Relaxed crystal structures

CuFeO3 (C2/m), relaxed in r2SCAN+U:
{"group": "C2/m", "cell": {"a": 17.275, "b": 2.827, "c": 8.945, "beta": 145.4}, "sites": [["Cu", "2a", 0, 0, 0], ["Cu", "2d", 0, 0.5, 0.5], ["Fe", "4i", 0.3316, 0, 0.0022], ["O", "4i", 0.3014, 0, 0.2071], ["O", "4i", 0.9634, 0, 0.284], ["O", "4i", 0.3946, 0, 0.897]]}
